Relaxed crystal structures

ZrMnP (P-62m), relaxed in r2SCAN:
{"group": "P-62m", "cell": {"a": 6.604, "c": 3.644}, "sites": [["Zr", "3f", 0.4075, 0, 0], ["Mn", "3g", 0.7557, 0, 0.5], ["P", "1a", 0, 0, 0], ["P", "2d", "1/3", "2/3", 0.5]]}

VMnP (P-62m), relaxed in r2SCAN:
{"group": "P-62m", "cell": {"a": 6.128, "c": 3.336}, "sites": [["V", "3f", 0.4081, 0, 0], ["Mn", "3g", 0.7446, 0, 0.5], ["P", "1a", 0, 0, 0], ["P", "2d", "1/3", "2/3", 0.5]]}

NbMnP (P-62m), relaxed in r2SCAN:
{"group": "P-62m", "cell": {"a": 6.362, "c": 3.493}, "sites": [["Nb", "3f", 0.409, 0, 0], ["Mn", "3g", 0.75, 0, 0.5], ["P", "1a", 0, 0, 0], ["P", "2d", "1/3", "2/3", 0.5]]}

TaMnP (P-62m), relaxed in r2SCAN:
{"group": "P-62m", "cell": {"a": 6.315, "c": 3.467}, "sites": [["Ta", "3f", 0.4085, 0, 0], ["Mn", "3g", 0.7493, 0, 0.5], ["P", "1a", 0, 0, 0], ["P", "2d", "1/3", "2/3", 0.5]]}

MoMnP (P-62m), relaxed in r2SCAN:
{"group": "P-62m", "cell": {"a": 6.039, "c": 3.641}, "sites": [["Mo", "3f", 0.4093, 0, 0], ["Mn", "3g", 0.7515, 0, 0.5], ["P", "1a", 0, 0, 0], ["P", "2d", "1/3", "2/3", 0.5]]}
